Relaxed surfaces of Mn4Ta2O9 (P-3c1)

Miller indices refer to the conventional cell with roughly a = 5.3 Å, c = 14.3 Å. A slab's termination, or an adsorbate's site, needn't be the most stable one. Unless it was free, the lattice is the bulk crystal's, which may come from another functional.

A (10-12) slab with H added as an adsorbate (1 H, 16 Mn, 36 O and 8 Ta atoms, net moment 1 μB), relaxed in r2SCAN+U with the first 18 atoms held:
61
Lattice="5.324 0 0 0 17.058 0 0 0 23.7113" pbc="T T F"
O 4.325 7.745 6.337
O 3.65 16.275 6.337
Mn 5.3 0.191 6.907
Mn 2.675 8.72 6.907
O 1.707 6.865 7.411
O 0.945 15.395 7.412
O 1.746 1.021 7.56
O 0.906 9.549 7.56
Ta 0.041 7.67 7.843
Ta 2.611 16.198 7.844
Mn 2.681 5.457 8.482
Mn 5.296 13.986 8.483
O 4.104 0.541 8.576
O 3.365 3.466 8.557
O 3.872 9.07 8.577
O 4.611 11.995 8.557
O 4.613 6.124 8.788
O 3.363 14.653 8.788
Ta 2.618 1.852 9.215
Ta 0.03 10.374 9.219
Mn 5.216 4.217 9.377
Mn 2.793 12.743 9.399
O 0.71 8.354 9.778
O 1.916 16.875 9.786
O 0.921 2.493 9.879
O 1.721 11.029 9.893
Mn 5.265 0.287 10.289
O 1.698 5.289 10.291
Mn 2.679 8.837 10.279
O 1.011 13.83 10.268
O 3.576 1.787 10.913
Mn 0.008 6.789 10.932
O 4.381 10.331 10.917
Mn 2.594 15.354 11.011
O 4.364 4.61 11.31
O 3.636 13.141 11.335
O 3.363 7.27 11.426
O 4.556 15.73 11.466
Mn 0.064 2.909 11.812
Mn 2.611 11.404 11.843
Ta 0.049 13.768 11.925
Ta 2.664 5.245 11.994
O 0.606 0.999 12.412
O 1.961 9.494 12.417
O 1.934 3.621 12.642
O 1.204 6.546 12.632
O 0.727 12.155 12.624
Mn 2.569 1.619 12.724
Mn 0.036 10.165 12.738
O 1.374 15.119 12.711
Ta 2.711 7.949 13.364
Ta 5.165 16.546 13.357
O 3.568 6.066 13.642
O 3.42 0.108 13.732
O 4.424 14.495 13.73
O 4.378 8.747 13.791
Mn 0.016 6.892 14.31
H 4.754 14.131 14.567
Mn 2.381 15.402 14.724
O 1.668 7.869 14.866
O 0.703 16.588 14.933

A (10-12) slab with H added as an adsorbate (1 H, 16 Mn, 36 O and 8 Ta atoms, net moment 1 μB), relaxed in r2SCAN+U with the first 18 atoms held:
61
Lattice="5.324 0 0 0 17.058 0 0 0 23.7113" pbc="T T F"
O 4.325 7.745 6.337
O 3.65 16.275 6.337
Mn 5.3 0.191 6.907
Mn 2.675 8.72 6.907
O 1.707 6.865 7.411
O 0.945 15.395 7.412
O 1.746 1.021 7.56
O 0.906 9.549 7.56
Ta 0.041 7.67 7.843
Ta 2.611 16.198 7.844
Mn 2.681 5.457 8.482
Mn 5.296 13.986 8.483
O 4.104 0.541 8.576
O 3.365 3.466 8.557
O 3.872 9.07 8.577
O 4.611 11.995 8.557
O 4.613 6.124 8.788
O 3.363 14.653 8.788
Ta 2.635 1.845 9.223
Ta 0.016 10.375 9.207
Mn 5.219 4.202 9.387
Mn 2.753 12.744 9.401
O 0.703 8.35 9.781
O 1.945 16.88 9.779
O 0.938 2.489 9.897
O 1.71 11.01 9.897
Mn 5.301 0.315 10.283
O 1.703 5.289 10.275
Mn 2.673 8.834 10.291
O 0.953 13.812 10.291
O 3.615 1.804 10.916
Mn 5.297 6.811 10.937
O 4.354 10.323 10.91
Mn 2.644 15.324 10.933
O 4.402 4.627 11.322
O 3.606 13.115 11.329
O 3.337 7.28 11.448
O 4.618 15.791 11.426
Mn 2.556 11.396 11.833
Mn 0.099 2.881 11.864
Ta 2.685 5.246 11.945
Ta 5.303 13.774 11.992
O 0.724 0.958 12.426
O 1.948 9.465 12.457
O 1.979 3.63 12.617
O 1.167 6.503 12.615
O 0.717 12.15 12.646
O 1.456 15.069 12.632
Mn 0.017 10.178 12.683
Mn 2.655 1.644 12.751
Ta 2.535 7.853 13.43
Ta 5.291 16.475 13.367
O 4.421 14.588 13.645
O 3.493 6.117 13.663
O 3.62 0.21 13.792
O 4.231 8.915 13.94
Mn 2.654 15.42 14.306
Mn 0.177 5.897 14.447
H 4.948 8.534 14.496
O 1.322 7.836 14.787
O 1 16.388 14.874

A (10-12) slab with H added as an adsorbate (1 H, 16 Mn, 36 O and 8 Ta atoms, net moment 1 μB), relaxed in r2SCAN+U with the first 18 atoms held:
61
Lattice="5.324 0 0 0 17.058 0 0 0 23.7113" pbc="T T F"
O 4.325 7.745 6.337
O 3.65 16.275 6.337
Mn 5.3 0.191 6.907
Mn 2.675 8.72 6.907
O 1.707 6.865 7.411
O 0.945 15.395 7.412
O 1.746 1.021 7.56
O 0.906 9.549 7.56
Ta 0.041 7.67 7.843
Ta 2.611 16.198 7.844
Mn 2.681 5.457 8.482
Mn 5.296 13.986 8.483
O 4.104 0.541 8.576
O 3.365 3.466 8.557
O 3.872 9.07 8.577
O 4.611 11.995 8.557
O 4.613 6.124 8.788
O 3.363 14.653 8.788
Ta 2.624 1.85 9.207
Ta 0.027 10.376 9.206
Mn 5.211 4.204 9.38
Mn 2.769 12.74 9.452
O 0.712 8.335 9.775
O 1.912 16.897 9.766
O 0.926 2.497 9.882
O 1.713 10.992 9.916
Mn 5.285 0.371 10.299
O 1.704 5.295 10.291
Mn 2.679 8.791 10.269
O 1.037 13.798 10.289
O 3.59 1.804 10.901
Mn 0.015 6.774 10.928
O 4.376 10.289 10.908
Mn 2.569 15.369 10.919
O 4.376 4.598 11.319
O 3.573 13.026 11.432
O 4.548 15.83 11.397
O 3.377 7.258 11.452
Mn 0.082 2.891 11.843
Mn 2.623 11.3 11.839
Ta 5.191 13.973 11.858
Ta 2.678 5.238 11.983
O 0.68 1 12.423
O 1.94 9.45 12.453
O 1.934 3.636 12.647
O 1.201 6.538 12.64
O 1.429 15.209 12.637
Mn 2.622 1.659 12.726
Mn 5.311 10.047 12.706
O 0.708 12.105 12.752
Ta 2.686 7.902 13.406
Ta 5.302 16.514 13.452
O 3.555 6.034 13.664
H 0.864 12.368 13.666
O 4.399 14.707 13.7
O 3.633 0.326 13.813
O 4.354 8.699 13.845
Mn 0.001 6.844 14.319
Mn 2.661 15.557 14.3
O 1.644 7.822 14.91
O 1.015 16.511 14.951

A (10-12) slab with H added as an adsorbate (1 H, 16 Mn, 36 O and 8 Ta atoms, net moment 1 μB), relaxed in r2SCAN+U with the first 18 atoms held:
61
Lattice="5.324 0 0 0 17.058 0 0 0 23.7113" pbc="T T F"
O 4.325 7.745 6.337
O 3.65 16.275 6.337
Mn 5.3 0.191 6.907
Mn 2.675 8.72 6.907
O 1.707 6.865 7.411
O 0.945 15.395 7.412
O 1.746 1.021 7.56
O 0.906 9.549 7.56
Ta 0.041 7.67 7.843
Ta 2.611 16.198 7.844
Mn 2.681 5.457 8.482
Mn 5.296 13.986 8.483
O 4.104 0.541 8.576
O 3.365 3.466 8.557
O 3.872 9.07 8.577
O 4.611 11.995 8.557
O 4.613 6.124 8.788
O 3.363 14.653 8.788
Ta 2.633 1.858 9.205
Ta 0.036 10.368 9.236
Mn 5.234 4.234 9.387
Mn 2.795 12.675 9.44
O 0.711 8.349 9.777
O 1.921 16.885 9.768
O 0.931 2.481 9.882
O 1.714 11.012 9.935
Mn 5.304 0.394 10.279
O 1.673 5.275 10.267
Mn 2.671 8.863 10.295
O 0.98 13.855 10.321
O 3.61 1.788 10.902
Mn 5.292 6.816 10.934
O 4.379 10.302 10.919
Mn 2.62 15.364 10.898
O 4.349 4.595 11.298
O 3.676 13.134 11.35
O 3.311 7.264 11.443
O 4.611 15.824 11.418
Mn 0.097 2.931 11.83
Ta 5.254 13.997 11.92
Ta 2.651 5.246 11.978
Mn 2.757 11.328 12.024
O 0.72 1.015 12.424
O 1.846 9.493 12.536
O 1.925 3.615 12.639
O 1.141 6.5 12.621
O 1.49 15.27 12.641
Mn 2.663 1.685 12.728
O 0.975 12.468 12.829
Mn 5.216 10.143 12.88
Ta 2.593 7.901 13.406
Ta 0.043 16.579 13.461
O 3.487 5.974 13.643
O 4.485 14.717 13.7
O 3.671 0.312 13.82
H 0.963 12.514 13.797
O 4.287 8.579 13.864
Mn 5.251 6.775 14.319
Mn 2.706 15.543 14.317
O 1.581 7.734 14.919
O 1.07 16.545 14.961

A (10-12) slab with H added as an adsorbate (1 H, 16 Mn, 36 O and 8 Ta atoms, net moment 1 μB), relaxed in r2SCAN+U with the first 18 atoms held:
61
Lattice="5.324 0 0 0 17.058 0 0 0 23.7113" pbc="T T F"
O 4.325 7.745 6.337
O 3.65 16.275 6.337
Mn 5.3 0.191 6.907
Mn 2.675 8.72 6.907
O 1.707 6.865 7.411
O 0.945 15.395 7.412
O 1.746 1.021 7.56
O 0.906 9.549 7.56
Ta 0.041 7.67 7.843
Ta 2.611 16.198 7.844
Mn 2.681 5.457 8.482
Mn 5.296 13.986 8.483
O 4.104 0.541 8.576
O 3.365 3.466 8.557
O 3.872 9.07 8.577
O 4.611 11.995 8.557
O 4.613 6.124 8.788
O 3.363 14.653 8.788
Ta 2.629 1.847 9.217
Ta 0.017 10.375 9.215
Mn 5.208 4.212 9.39
Mn 2.761 12.736 9.396
O 0.701 8.346 9.78
O 1.943 16.879 9.778
O 0.934 2.498 9.888
O 1.723 11.008 9.886
Mn 5.298 0.301 10.281
O 1.71 5.317 10.296
Mn 2.66 8.853 10.252
O 0.959 13.812 10.289
O 3.602 1.797 10.915
O 4.38 10.337 10.914
Mn 2.646 15.316 10.927
Mn 0.051 6.784 10.967
O 4.379 4.612 11.321
O 3.614 13.116 11.326
O 3.403 7.327 11.435
O 4.616 15.784 11.426
Mn 0.07 2.87 11.837
Mn 2.587 11.383 11.827
Ta 2.657 5.213 11.998
Ta 5.313 13.762 11.988
O 0.701 0.951 12.416
O 1.968 9.452 12.409
O 1.956 3.595 12.634
O 0.739 12.153 12.648
O 1.455 15.071 12.627
Mn 2.633 1.607 12.736
O 1.219 6.509 12.679
Mn 0.071 10.161 12.714
Ta 2.861 7.931 13.297
Ta 5.283 16.461 13.365
O 3.581 6.071 13.597
O 4.423 14.579 13.646
O 3.613 0.199 13.793
O 4.339 8.863 13.813
Mn 2.649 15.407 14.299
Mn 0.222 6.078 14.494
O 1.676 7.857 14.896
O 0.998 16.385 14.87
H 1.985 7.997 15.795

A (10-12) slab with H added as an adsorbate (1 H, 16 Mn, 36 O and 8 Ta atoms, net moment 1 μB), relaxed in r2SCAN+U with the first 18 atoms held:
61
Lattice="5.324 0 0 0 17.058 0 0 0 23.7113" pbc="T T F"
O 4.325 7.745 6.337
O 3.65 16.275 6.337
Mn 5.3 0.191 6.907
Mn 2.675 8.72 6.907
O 1.707 6.865 7.411
O 0.945 15.395 7.412
O 1.746 1.021 7.56
O 0.906 9.549 7.56
Ta 0.041 7.67 7.843
Ta 2.611 16.198 7.844
Mn 2.681 5.457 8.482
Mn 5.296 13.986 8.483
O 4.104 0.541 8.576
O 3.365 3.466 8.557
O 3.872 9.07 8.577
O 4.611 11.995 8.557
O 4.613 6.124 8.788
O 3.363 14.653 8.788
Ta 2.625 1.863 9.236
Ta 0.031 10.365 9.213
Mn 2.802 12.724 9.362
Mn 5.213 4.184 9.475
O 0.699 8.379 9.781
O 1.902 16.844 9.789
O 0.931 2.451 9.919
O 1.727 11.041 9.875
Mn 5.297 0.439 10.295
O 1.677 5.342 10.284
Mn 2.67 8.84 10.276
O 0.996 13.79 10.255
O 3.605 1.752 10.908
Mn 5.305 6.801 10.922
O 4.385 10.376 10.916
Mn 2.676 15.37 10.947
O 4.314 4.64 11.335
O 3.633 13.188 11.335
O 3.367 7.331 11.441
O 4.637 15.762 11.583
Mn 2.615 11.408 11.806
Ta 0.066 13.759 11.894
Ta 2.63 5.313 11.994
Mn 5.296 2.963 12.083
O 1.963 9.549 12.41
O 0.833 1.034 12.602
O 1.182 6.667 12.621
O 1.795 3.796 12.683
Mn 0.038 10.166 12.726
O 0.743 12.181 12.653
O 1.455 15.038 12.672
Mn 2.8 1.875 12.909
Ta 2.692 8 13.395
Ta 0.039 16.564 13.359
O 3.535 6.155 13.668
O 3.645 0.073 13.837
O 4.349 8.831 13.825
O 4.413 14.394 13.849
Mn 5.322 6.946 14.305
Mn 2.638 15.423 14.373
H 4.946 14.109 14.601
O 1.63 7.958 14.887
O 0.93 16.219 14.944

A (10-12) slab with H added as an adsorbate (1 H, 16 Mn, 36 O and 8 Ta atoms, net moment 1 μB), relaxed in r2SCAN+U with the first 18 atoms held:
61
Lattice="5.324 0 0 0 17.058 0 0 0 23.7113" pbc="T T F"
O 4.325 7.745 6.337
O 3.65 16.275 6.337
Mn 5.3 0.191 6.907
Mn 2.675 8.72 6.907
O 1.707 6.865 7.411
O 0.945 15.395 7.412
O 1.746 1.021 7.56
O 0.906 9.549 7.56
Ta 0.041 7.67 7.843
Ta 2.611 16.198 7.844
Mn 2.681 5.457 8.482
Mn 5.296 13.986 8.483
O 4.104 0.541 8.576
O 3.365 3.466 8.557
O 3.872 9.07 8.577
O 4.611 11.995 8.557
O 4.613 6.124 8.788
O 3.363 14.653 8.788
Ta 2.631 1.847 9.218
Ta 0.016 10.377 9.214
Mn 5.212 4.219 9.394
Mn 2.757 12.741 9.395
O 0.702 8.344 9.779
O 1.943 16.879 9.779
O 0.937 2.5 9.891
O 1.722 11.009 9.884
Mn 5.298 0.299 10.279
O 1.709 5.321 10.297
Mn 2.658 8.858 10.253
O 0.957 13.811 10.289
O 3.607 1.797 10.916
O 4.379 10.336 10.914
Mn 2.647 15.317 10.928
Mn 0.049 6.792 10.973
O 4.379 4.614 11.323
O 3.614 13.116 11.325
O 3.399 7.327 11.436
O 4.616 15.785 11.429
Mn 0.071 2.866 11.837
Mn 2.585 11.385 11.828
Ta 2.658 5.212 11.997
Ta 5.311 13.762 11.99
O 0.706 0.951 12.42
O 1.962 9.453 12.406
O 1.95 3.597 12.637
O 0.74 12.151 12.647
O 1.456 15.07 12.627
Mn 2.638 1.612 12.739
O 1.218 6.512 12.681
Mn 0.066 10.163 12.714
Ta 2.853 7.932 13.3
Ta 5.286 16.464 13.367
O 3.578 6.072 13.598
O 4.424 14.578 13.647
O 3.616 0.199 13.796
O 4.33 8.868 13.814
Mn 2.652 15.409 14.3
Mn 0.22 6.065 14.491
O 1.678 7.854 14.903
O 1.001 16.379 14.872
H 1.946 8.088 15.795

A (10-12) slab (16 Mn, 36 O and 8 Ta atoms), relaxed in r2SCAN+U with the first 18 atoms held:
60
Lattice="5.324 0 0 0 17.058 0 0 0 23.7113" pbc="T T F"
O 4.325 7.745 6.337
O 3.65 16.275 6.337
Mn 5.3 0.191 6.907
Mn 2.675 8.72 6.907
O 1.707 6.865 7.411
O 0.945 15.395 7.412
O 1.746 1.021 7.56
O 0.906 9.549 7.56
Ta 0.041 7.67 7.843
Ta 2.611 16.198 7.844
Mn 2.681 5.457 8.482
Mn 5.296 13.986 8.483
O 4.104 0.541 8.576
O 3.365 3.466 8.557
O 3.872 9.07 8.577
O 4.611 11.995 8.557
O 4.613 6.124 8.788
O 3.363 14.653 8.788
Ta 2.633 1.847 9.215
Ta 0.018 10.376 9.216
Mn 5.217 4.213 9.389
Mn 2.76 12.741 9.388
O 0.71 8.35 9.778
O 1.942 16.879 9.778
O 0.935 2.492 9.884
O 1.717 11.021 9.883
Mn 5.297 0.304 10.279
O 1.707 5.289 10.297
Mn 2.679 8.833 10.279
O 0.943 13.819 10.298
O 3.606 1.802 10.913
Mn 0.017 6.789 10.932
O 4.37 10.331 10.913
Mn 2.634 15.316 10.932
O 4.379 4.6 11.327
O 3.595 13.13 11.327
O 3.372 7.271 11.434
O 4.603 15.801 11.433
Mn 0.098 2.88 11.822
Mn 2.552 11.409 11.822
Ta 2.681 5.245 11.996
Ta 5.294 13.774 11.996
O 0.7 0.968 12.424
O 1.951 9.497 12.423
O 1.209 6.55 12.634
O 1.441 15.08 12.635
Mn 2.634 1.634 12.727
O 1.949 3.626 12.654
Mn 0.017 10.163 12.727
O 0.701 12.155 12.653
Ta 2.703 7.951 13.367
Ta 5.272 16.481 13.368
O 3.568 6.071 13.651
O 4.406 14.6 13.652
O 3.606 0.226 13.8
O 4.368 8.754 13.8
Mn 0.013 6.9 14.304
Mn 2.637 15.43 14.304
O 1.663 7.874 14.873
O 0.987 16.404 14.874
